Relaxed structures from a DFT study of B on C's site at the Si core of the Frank partial of vacancy type in SiC (P63mc)

They can include metastable forms and reference structures, such as a clean host or a free molecule. Learned potentials proposed many of the starting structures, and made any amorphous part.

The host after the guest has left (360 C and 360 Si atoms), relaxed in r2SCAN:
720
Lattice="15.9459 -19.0004 0.0069 16.0182 19.0004 0.1043 0 0 12.3107" pbc="T T T"
C 14.191 -6.49 0.044
C 21.253 -8.987 0.051
Si 24.793 -8.034 0.065
C 19.479 -6.541 0.063
Si 15.975 -5.93 0.059
Si 21.231 -5.854 0.064
C 16.021 -4.06 0.089
C 21.254 -3.988 0.084
C 10.703 -3.71 0.06
Si 17.783 -3.437 0.089
Si 12.542 -3.337 0.091
C 17.854 -1.566 0.113
Si 16.115 -0.934 0.131
Si 21.281 -0.917 0.075
C 21.183 0.904 0.129
Si 19.482 1.546 0.129
C 8.986 2.869 0.114
C 14.286 3.414 0.144
C 19.485 3.416 0.118
Si 10.73 3.751 0.144
Si 21.258 3.95 0.108
Si 16.027 4.057 0.128
C 10.688 5.612 0.109
Si 7.12 5.752 0.063
C 21.282 5.82 0.098
C 16.008 5.932 0.107
Si 12.457 6.381 0.109
Si 17.773 6.566 0.099
C 7.129 7.662 0.063
C 12.466 8.263 0.091
C 17.769 8.46 0.084
Si 10.659 8.69 0.084
Si 15.994 9.078 0.085
C 10.66 10.579 0.068
C 12.682 -1.511 0.168
Si 10.973 -0.868 0.221
C 16.103 0.931 0.152
Si 14.373 1.552 0.181
C 11.035 0.921 0.279
Si 9.216 1.026 0.389
Si 6.357 0.228 1.223
C 7.996 -3.323 1.406
Si 4.46 -2.309 1.424
C 4.497 -0.359 1.351
Si 0.804 0.326 1.444
C 16.795 -16.751 1.483
C 18.625 -14.198 1.523
C 13.242 -14.041 1.514
Si 15.038 -13.489 1.521
Si 20.411 -13.515 1.548
C 15.046 -11.571 1.545
C 9.732 -11.114 1.525
Si 13.288 -10.826 1.54
C 7.945 -8.399 1.505
Si 11.512 -8.152 1.54
C 6.164 -5.682 1.479
Si 7.969 -5.231 1.464
C 2.632 -2.904 1.454
C 25.331 0.409 1.542
C 6.352 2.287 1.479
Si 2.673 2.879 1.476
C 20.405 -11.583 1.573
Si 18.61 -10.993 1.561
C 18.599 -9.093 1.578
C 13.266 -8.933 1.554
C 23.924 -8.736 1.602
Si 16.827 -8.456 1.574
Si 22.118 -8.294 1.593
C 16.84 -6.567 1.595
C 22.12 -6.415 1.604
C 11.516 -6.269 1.554
Si 18.603 -5.935 1.603
Si 13.334 -5.834 1.585
Si 23.861 -5.693 1.604
C 18.637 -4.064 1.624
C 13.39 -3.984 1.626
C 23.861 -3.829 1.606
Si 15.173 -3.418 1.633
Si 20.382 -3.401 1.624
Si 25.544 -3.128 1.604
Si 9.813 -3.013 1.603
C 29.115 -2.921 1.591
C 20.463 -1.545 1.644
Si 23.701 -0.506 1.601
C 30.915 -0.303 1.57
Si 27.217 0.516 1.573
C 27.386 2.508 1.597
Si 29.202 3.022 1.599
Si 8.037 3.312 1.628
C 22.121 3.279 1.643
Si 23.894 3.753 1.607
C 8.031 5.225 1.614
C 23.938 5.61 1.612
C 18.641 5.925 1.64
Si 25.758 5.984 1.618
Si 9.777 6.104 1.64
Si 15.125 6.538 1.644
Si 20.422 6.486 1.631
C 9.797 7.992 1.625
Si 7.981 8.381 1.604
C 15.122 8.427 1.627
C 20.42 8.374 1.618
Si 23.995 8.708 1.616
Si 13.329 8.947 1.627
Si 18.659 9.068 1.62
C 13.317 10.852 1.61
C 18.643 10.969 1.606
Si 11.511 11.306 1.606
Si 22.203 11.405 1.603
Si 16.862 11.631 1.606
C 11.489 13.238 1.598
C 16.844 13.554 1.592
Si 13.226 14.104 1.594
Si 18.643 14.17 1.583
Si 14.988 16.762 1.575
C 15.264 -1.554 1.672
Si 13.539 -0.914 1.704
Si 18.704 -0.935 1.655
C 13.554 0.928 1.733
C 18.662 0.926 1.68
Si 22.09 1.406 1.679
Si 16.934 1.562 1.689
C 11.674 3.326 1.694
C 16.888 3.439 1.669
Si 13.405 3.994 1.68
Si 18.639 4.049 1.657
C 13.369 5.847 1.651
C 9.943 -1.179 1.79
Si 11.818 1.51 1.792
C 8.759 -0.069 2.039
C 7.28 -0.563 2.609
Si 7.18 -2.515 2.901
Si 3.573 0.305 2.925
C 14.06 -16.69 3.029
Si 15.887 -16.096 3.029
Si 8.846 -7.859 3.043
C 8.83 -5.957 3.02
Si 5.314 -4.954 3.011
C 5.346 -3.008 2.972
C 1.73 -0.325 2.97
C 3.594 2.238 3.005
Si 5.409 2.91 3.028
C 15.923 -14.171 3.056
Si 17.72 -13.554 3.066
Si 12.391 -13.301 3.058
C 17.722 -11.634 3.093
C 12.388 -11.387 3.075
Si 15.945 -10.969 3.088
Si 21.266 -10.879 3.119
Si 10.638 -10.579 3.066
C 15.935 -9.074 3.106
C 21.253 -8.987 3.126
C 10.6 -8.685 3.072
Si 14.176 -8.368 3.099
Si 19.471 -8.43 3.122
Si 24.793 -8.033 3.143
C 14.191 -6.49 3.122
C 19.479 -6.542 3.139
C 24.79 -6.152 3.141
Si 15.976 -5.93 3.137
Si 21.23 -5.854 3.148
Si 10.657 -5.576 3.093
Si 26.507 -5.277 3.148
C 10.703 -3.71 3.138
C 26.474 -3.251 3.143
Si 28.192 -2.287 3.13
C 28.109 -0.267 3.116
Si 29.991 0.361 3.115
C 24.726 3.074 3.136
Si 26.567 3.315 3.14
C 5.388 4.875 3.079
Si 7.12 5.752 3.141
C 7.129 7.662 3.14
C 10.66 10.579 3.145
C 21.305 10.835 3.144
C 15.974 10.983 3.148
Si 14.177 11.559 3.146
Si 19.541 11.579 3.142
C 14.148 13.502 3.133
C 19.529 13.501 3.125
Si 15.935 14.19 3.128
C 15.91 16.118 3.114
Si 17.736 16.751 3.097
C 16.022 -4.06 3.166
C 21.254 -3.99 3.155
Si 17.783 -3.437 3.168
Si 12.542 -3.337 3.169
Si 22.983 -3.278 3.15
C 17.855 -1.566 3.196
C 12.681 -1.511 3.245
C 23.114 -1.41 3.152
Si 16.117 -0.934 3.211
Si 21.293 -0.916 3.211
C 16.106 0.93 3.233
Si 24.588 1.236 3.161
Si 19.51 1.542 3.224
C 8.986 2.869 3.191
C 14.287 3.413 3.222
C 19.492 3.412 3.194
Si 10.73 3.751 3.221
Si 21.266 3.941 3.185
Si 16.028 4.057 3.207
C 26.613 5.239 3.156
C 10.688 5.612 3.186
C 21.285 5.815 3.164
C 16.009 5.932 3.185
Si 23.082 6.304 3.152
Si 12.457 6.381 3.187
Si 17.773 6.566 3.177
C 23.08 8.185 3.153
C 12.466 8.263 3.169
C 17.769 8.459 3.161
Si 10.659 8.69 3.162
Si 21.325 8.941 3.154
Si 15.994 9.078 3.163
Si 10.972 -0.868 3.299
C 21.229 0.904 3.251
Si 14.375 1.552 3.26
C 11.034 0.921 3.356
Si 9.216 1.026 3.467
Si 6.356 0.228 4.301
C 4.497 -0.359 4.429
Si 7.968 -5.231 4.541
C 7.995 -3.323 4.484
C 2.632 -2.904 4.532
Si 4.46 -2.309 4.501
Si 0.804 0.325 4.523
C 16.795 -16.751 4.561
C 18.625 -14.198 4.601
C 13.246 -14.037 4.593
Si 15.04 -13.487 4.599
Si 20.411 -13.515 4.625
C 15.047 -11.569 4.623
C 20.405 -11.583 4.65
C 9.735 -11.107 4.603
Si 18.61 -10.994 4.639
Si 13.289 -10.824 4.618
C 13.266 -8.932 4.632
C 7.945 -8.397 4.582
Si 11.512 -8.152 4.617
C 11.515 -6.269 4.632
C 6.164 -5.682 4.557
C 6.352 2.288 4.557
Si 2.673 2.879 4.554
C 18.599 -9.094 4.655
C 23.924 -8.737 4.679
Si 16.828 -8.457 4.651
Si 22.116 -8.299 4.671
C 16.84 -6.568 4.673
C 22.114 -6.43 4.682
Si 18.603 -5.937 4.681
Si 13.334 -5.834 4.663
Si 23.854 -5.695 4.687
C 18.638 -4.067 4.701
C 13.39 -3.984 4.704
C 23.835 -3.875 4.68
Si 15.173 -3.418 4.71
Si 20.385 -3.407 4.705
Si 9.813 -3.013 4.68
Si 25.468 -2.937 4.703
C 29.115 -2.925 4.668
C 15.263 -1.554 4.75
C 20.458 -1.554 4.74
Si 24.203 -1.053 4.676
Si 18.705 -0.937 4.74
C 30.916 -0.304 4.65
C 25.359 0.432 4.655
Si 27.243 0.524 4.663
C 27.392 2.519 4.677
Si 29.206 3.028 4.678
Si 8.037 3.312 4.705
C 22.111 3.33 4.726
C 16.891 3.439 4.745
Si 23.893 3.779 4.688
Si 18.643 4.047 4.734
C 8.031 5.225 4.692
C 23.943 5.63 4.687
C 13.37 5.847 4.728
C 18.643 5.924 4.716
Si 25.763 5.993 4.697
Si 9.777 6.104 4.718
Si 15.125 6.539 4.722
Si 20.424 6.484 4.704
C 9.798 7.991 4.702
Si 7.982 8.381 4.682
C 15.122 8.427 4.705
C 20.422 8.373 4.693
Si 23.996 8.709 4.692
Si 13.329 8.948 4.705
Si 18.66 9.068 4.696
C 13.317 10.853 4.688
C 18.644 10.969 4.683
Si 11.509 11.31 4.683
Si 22.203 11.405 4.681
Si 16.862 11.631 4.684
C 11.492 13.243 4.673
C 16.843 13.554 4.669
Si 13.225 14.104 4.671
Si 18.642 14.17 4.66
Si 14.985 16.761 4.654
Si 13.538 -0.914 4.781
C 13.554 0.928 4.81
C 18.67 0.924 4.762
Si 22.209 1.469 4.789
Si 16.941 1.561 4.767
C 11.674 3.326 4.771
Si 13.405 3.994 4.758
C 9.943 -1.179 4.867
Si 11.818 1.51 4.869
C 8.758 -0.07 5.117
C 7.28 -0.564 5.686
C 5.346 -3.008 6.05
Si 7.179 -2.515 5.978
C 1.73 -0.325 6.049
Si 3.573 0.305 6.003
C 14.059 -16.691 6.108
Si 15.886 -16.096 6.107
C 15.923 -14.171 6.134
Si 17.72 -13.554 6.144
Si 12.391 -13.299 6.135
Si 10.64 -10.576 6.144
Si 8.846 -7.858 6.121
C 8.83 -5.957 6.098
Si 5.313 -4.954 6.088
Si 24.495 1.254 6.131
C 3.594 2.238 6.083
Si 5.408 2.91 6.106
C 17.722 -11.635 6.171
C 12.39 -11.385 6.153
Si 15.945 -10.969 6.166
Si 21.266 -10.881 6.198
C 15.936 -9.074 6.184
C 21.252 -8.992 6.204
C 10.6 -8.683 6.151
Si 14.176 -8.368 6.177
Si 19.471 -8.433 6.2
Si 24.797 -8.029 6.221
C 14.191 -6.49 6.2
C 19.477 -6.546 6.218
C 24.797 -6.155 6.219
Si 15.976 -5.931 6.214
Si 21.229 -5.863 6.224
Si 10.657 -5.576 6.17
Si 26.515 -5.243 6.226
C 16.022 -4.061 6.244
C 21.246 -4 6.237
C 10.703 -3.711 6.216
Si 17.784 -3.438 6.246
Si 12.541 -3.337 6.246
Si 22.98 -3.305 6.227
C 26.49 -3.315 6.218
Si 28.171 -2.315 6.21
C 23.141 -1.418 6.221
C 28.11 -0.271 6.197
Si 29.987 0.356 6.196
C 24.722 3.09 6.215
Si 26.558 3.32 6.22
C 5.388 4.875 6.157
C 26.615 5.245 6.233
Si 7.12 5.752 6.219
C 21.283 5.83 6.245
Si 23.082 6.312 6.23
C 7.13 7.662 6.218
C 23.08 8.191 6.231
C 12.467 8.262 6.246
C 17.769 8.46 6.238
Si 10.661 8.691 6.239
Si 21.325 8.941 6.231
Si 15.994 9.078 6.24
C 10.663 10.578 6.222
C 21.304 10.836 6.221
C 15.975 10.983 6.225
Si 14.177 11.559 6.224
Si 19.541 11.579 6.219
C 14.147 13.501 6.211
C 19.529 13.501 6.202
Si 15.933 14.189 6.206
C 15.909 16.117 6.192
Si 17.735 16.75 6.175
C 17.852 -1.567 6.274
C 12.68 -1.511 6.322
Si 16.116 -0.935 6.289
Si 21.338 -0.906 6.269
C 16.107 0.93 6.309
C 21.256 0.913 6.316
Si 19.529 1.542 6.297
Si 14.376 1.552 6.337
C 8.986 2.869 6.269
C 14.288 3.413 6.299
C 19.492 3.414 6.272
Si 10.73 3.751 6.299
Si 21.26 3.96 6.263
Si 16.029 4.057 6.283
C 10.688 5.612 6.264
C 16.01 5.932 6.262
Si 12.457 6.381 6.264
Si 17.774 6.566 6.253
Si 10.971 -0.868 6.376
C 11.033 0.921 6.433
Si 9.215 1.026 6.544
Si 6.356 0.228 7.378
C 4.497 -0.359 7.507
C 16.795 -16.752 7.639
C 6.163 -5.682 7.634
Si 7.968 -5.231 7.619
C 7.995 -3.323 7.562
C 2.631 -2.905 7.61
Si 4.46 -2.309 7.579
Si 0.803 0.324 7.601
C 6.352 2.288 7.635
Si 2.672 2.879 7.632
C 18.625 -14.198 7.679
C 13.244 -14.038 7.67
Si 15.039 -13.488 7.677
Si 20.411 -13.515 7.704
C 15.047 -11.57 7.701
C 20.405 -11.584 7.728
C 9.735 -11.106 7.68
Si 18.61 -10.995 7.717
Si 13.289 -10.824 7.696
C 18.598 -9.095 7.733
C 13.266 -8.932 7.71
Si 16.827 -8.457 7.729
C 7.945 -8.397 7.66
Si 22.117 -8.301 7.749
Si 11.512 -8.152 7.696
C 11.515 -6.269 7.71
Si 13.334 -5.834 7.741
C 29.115 -2.93 7.748
Si 24.214 -1.075 7.745
C 30.916 -0.305 7.729
C 25.305 0.451 7.679
Si 27.211 0.527 7.721
C 16.842 13.554 7.747
Si 18.641 14.17 7.738
Si 14.981 16.758 7.732
C 23.925 -8.738 7.757
C 16.839 -6.568 7.751
C 22.115 -6.434 7.76
Si 18.603 -5.937 7.759
Si 23.859 -5.7 7.76
C 18.637 -4.066 7.78
C 13.39 -3.985 7.781
C 23.838 -3.884 7.763
Si 15.173 -3.419 7.787
Si 20.385 -3.403 7.779
Si 9.813 -3.013 7.758
Si 25.484 -2.951 7.76
C 15.26 -1.555 7.825
C 20.472 -1.548 7.799
Si 18.714 -0.936 7.809
C 18.674 0.925 7.833
Si 16.943 1.561 7.841
C 27.384 2.518 7.753
Si 29.2 3.026 7.754
Si 8.037 3.312 7.783
C 11.674 3.326 7.848
C 22.102 3.342 7.805
C 16.89 3.439 7.822
Si 23.889 3.783 7.759
Si 13.405 3.994 7.834
Si 18.642 4.048 7.81
C 8.031 5.225 7.77
C 23.941 5.635 7.765
C 13.37 5.847 7.806
C 18.642 5.926 7.794
Si 25.761 5.994 7.773
Si 9.778 6.104 7.795
Si 15.126 6.538 7.799
Si 20.422 6.491 7.784
C 9.799 7.991 7.78
Si 7.983 8.382 7.759
C 15.123 8.426 7.782
C 20.421 8.378 7.772
Si 23.997 8.711 7.771
Si 13.331 8.948 7.782
Si 18.659 9.069 7.774
C 13.319 10.85 7.766
C 18.643 10.97 7.761
Si 11.511 11.312 7.761
Si 22.203 11.405 7.759
Si 16.861 11.631 7.761
C 11.494 13.23 7.754
Si 13.22 14.099 7.75
C 9.943 -1.179 7.945
Si 13.536 -0.914 7.858
C 13.552 0.928 7.886
Si 11.817 1.51 7.946
Si 22.181 1.484 7.887
C 8.758 -0.07 8.194
C 7.28 -0.563 8.764
C 5.346 -3.008 9.127
Si 7.179 -2.515 9.056
C 1.73 -0.325 9.126
Si 3.573 0.305 9.081
C 14.056 -16.692 9.184
Si 15.884 -16.097 9.184
C 15.922 -14.172 9.211
Si 17.719 -13.555 9.222
Si 12.388 -13.301 9.212
C 17.721 -11.635 9.25
C 12.388 -11.387 9.231
Si 15.945 -10.97 9.244
Si 10.639 -10.577 9.222
C 10.6 -8.684 9.229
Si 8.846 -7.859 9.199
C 8.83 -5.957 9.176
Si 10.657 -5.576 9.248
Si 5.313 -4.954 9.166
Si 24.472 1.258 9.167
C 3.594 2.238 9.161
Si 5.409 2.909 9.183
C 5.388 4.875 9.235
Si 21.266 -10.881 9.276
C 15.935 -9.074 9.262
C 21.252 -8.992 9.283
Si 14.176 -8.368 9.256
Si 19.471 -8.433 9.277
Si 24.797 -8.029 9.298
C 14.191 -6.49 9.278
C 19.477 -6.546 9.295
C 24.797 -6.155 9.301
Si 15.975 -5.931 9.292
Si 21.229 -5.863 9.298
Si 26.514 -5.244 9.295
C 16.021 -4.061 9.322
C 21.245 -4 9.313
C 10.703 -3.71 9.293
Si 17.783 -3.438 9.321
Si 12.541 -3.337 9.324
Si 22.978 -3.304 9.298
C 26.488 -3.317 9.299
Si 28.166 -2.316 9.284
C 17.85 -1.568 9.342
C 23.136 -1.415 9.294
Si 21.332 -0.908 9.334
C 28.092 -0.271 9.265
Si 29.979 0.357 9.268
C 8.986 2.869 9.347
C 24.712 3.087 9.29
Si 26.552 3.315 9.295
Si 21.254 3.967 9.34
C 26.611 5.241 9.309
C 10.688 5.612 9.341
Si 7.12 5.752 9.296
C 21.281 5.834 9.326
C 16.009 5.932 9.34
Si 23.081 6.311 9.308
Si 12.458 6.381 9.341
Si 17.774 6.566 9.331
C 7.13 7.661 9.296
C 23.08 8.19 9.309
C 12.468 8.262 9.324
C 17.769 8.46 9.316
Si 10.661 8.691 9.317
Si 21.325 8.941 9.31
Si 15.994 9.078 9.318
C 10.663 10.578 9.302
C 21.304 10.836 9.3
C 15.975 10.983 9.303
Si 14.177 11.559 9.302
Si 19.541 11.579 9.297
C 14.147 13.5 9.292
C 19.529 13.501 9.28
Si 15.933 14.189 9.285
C 15.909 16.117 9.27
Si 17.735 16.75 9.253
C 12.68 -1.511 9.4
Si 16.114 -0.934 9.361
C 16.101 0.93 9.38
C 21.234 0.912 9.399
Si 19.512 1.545 9.376
Si 14.372 1.552 9.411
C 14.286 3.414 9.376
C 19.488 3.416 9.352
Si 10.73 3.751 9.376
Si 16.028 4.058 9.36
Si 10.972 -0.868 9.454
C 11.034 0.921 9.511
Si 9.216 1.026 9.622
Si 6.357 0.228 10.456
C 7.996 -3.323 10.639
C 4.497 -0.359 10.585
C 16.794 -16.752 10.716
C 13.242 -14.04 10.747
C 7.945 -8.398 10.739
C 6.164 -5.682 10.712
Si 7.968 -5.231 10.697
C 2.632 -2.905 10.687
Si 4.46 -2.309 10.657
Si 0.802 0.325 10.677
C 25.299 0.448 10.734
C 6.352 2.287 10.712
Si 2.672 2.879 10.709
C 18.625 -14.198 10.757
Si 15.038 -13.489 10.754
Si 20.411 -13.515 10.781
C 15.046 -11.571 10.778
C 20.405 -11.583 10.807
C 9.734 -11.11 10.758
Si 18.61 -10.994 10.795
Si 13.288 -10.826 10.773
C 18.599 -9.094 10.811
C 13.265 -8.933 10.788
C 23.924 -8.737 10.835
Si 16.827 -8.457 10.807
Si 22.115 -8.299 10.826
Si 11.512 -8.153 10.774
C 16.839 -6.569 10.829
C 22.114 -6.43 10.837
C 11.515 -6.269 10.788
Si 18.603 -5.937 10.836
Si 13.334 -5.834 10.818
Si 23.853 -5.695 10.833
C 23.833 -3.875 10.844
Si 9.813 -3.013 10.836
Si 25.467 -2.938 10.817
C 29.113 -2.924 10.827
Si 24.194 -1.061 10.819
C 30.912 -0.304 10.804
Si 27.21 0.525 10.793
C 27.383 2.513 10.828
Si 29.199 3.024 10.831
Si 23.884 3.773 10.835
C 8.031 5.225 10.847
C 23.94 5.626 10.845
Si 25.759 5.989 10.85
Si 7.982 8.381 10.837
Si 23.996 8.709 10.849
C 13.317 10.853 10.844
C 18.643 10.97 10.839
Si 11.509 11.31 10.839
Si 22.203 11.405 10.837
Si 16.861 11.631 10.839
C 11.492 13.243 10.835
C 16.843 13.554 10.825
Si 13.225 14.104 10.829
Si 18.642 14.17 10.816
Si 14.983 16.76 10.808
C 18.636 -4.067 10.858
C 13.39 -3.984 10.859
Si 15.173 -3.418 10.865
Si 20.383 -3.408 10.852
C 15.263 -1.554 10.903
C 20.45 -1.556 10.857
Si 13.538 -0.914 10.936
Si 18.697 -0.936 10.879
C 18.649 0.924 10.903
Si 16.928 1.562 10.915
Si 8.037 3.312 10.861
C 11.674 3.326 10.926
C 22.097 3.338 10.88
C 16.887 3.44 10.9
Si 13.405 3.994 10.912
Si 18.638 4.051 10.888
C 13.37 5.847 10.884
C 18.641 5.927 10.872
Si 9.777 6.104 10.873
Si 15.126 6.539 10.877
Si 20.422 6.488 10.865
C 9.798 7.991 10.858
C 15.122 8.427 10.86
C 20.421 8.375 10.853
Si 13.329 8.948 10.859
Si 18.659 9.068 10.853
C 9.943 -1.179 11.023
C 13.554 0.929 10.964
Si 11.818 1.51 11.024
Si 22.153 1.48 10.953
C 8.758 -0.069 11.272
C 7.281 -0.563 11.842
Si 7.18 -2.515 12.134
Si 5.314 -4.954 12.244
C 5.346 -3.008 12.205
C 1.73 -0.325 12.203
Si 3.573 0.305 12.158
Si 24.51 1.245 12.228
C 3.594 2.238 12.238
C 14.057 -16.691 12.261
Si 15.886 -16.096 12.261
C 15.922 -14.172 12.289
Si 17.719 -13.554 12.299
Si 12.387 -13.304 12.29
C 17.721 -11.635 12.327
C 12.387 -11.389 12.309
Si 15.944 -10.97 12.322
Si 10.637 -10.58 12.3
C 15.935 -9.074 12.34
C 10.6 -8.686 12.307
Si 14.176 -8.368 12.333
Si 8.846 -7.859 12.277
C 8.83 -5.957 12.254
Si 10.657 -5.576 12.326
C 28.095 -0.267 12.343
Si 29.985 0.361 12.345
Si 5.409 2.909 12.261
C 5.388 4.875 12.313
C 15.91 16.118 12.347
Si 17.736 16.751 12.33
Si 21.266 -10.879 12.354
Si 19.472 -8.43 12.355
C 24.789 -6.153 12.378
Si 26.506 -5.278 12.373
Si 22.982 -3.274 12.375
C 26.472 -3.252 12.374
Si 28.188 -2.288 12.363
C 23.108 -1.404 12.367
C 24.715 3.069 12.371
Si 26.559 3.308 12.374
C 26.609 5.234 12.387
Si 23.081 6.303 12.388
C 23.079 8.184 12.388
Si 21.325 8.94 12.389
C 21.305 10.835 12.378
C 15.974 10.983 12.381
Si 14.177 11.559 12.379
Si 19.541 11.578 12.375
C 14.148 13.502 12.369
C 19.529 13.501 12.358
Si 15.935 14.19 12.362
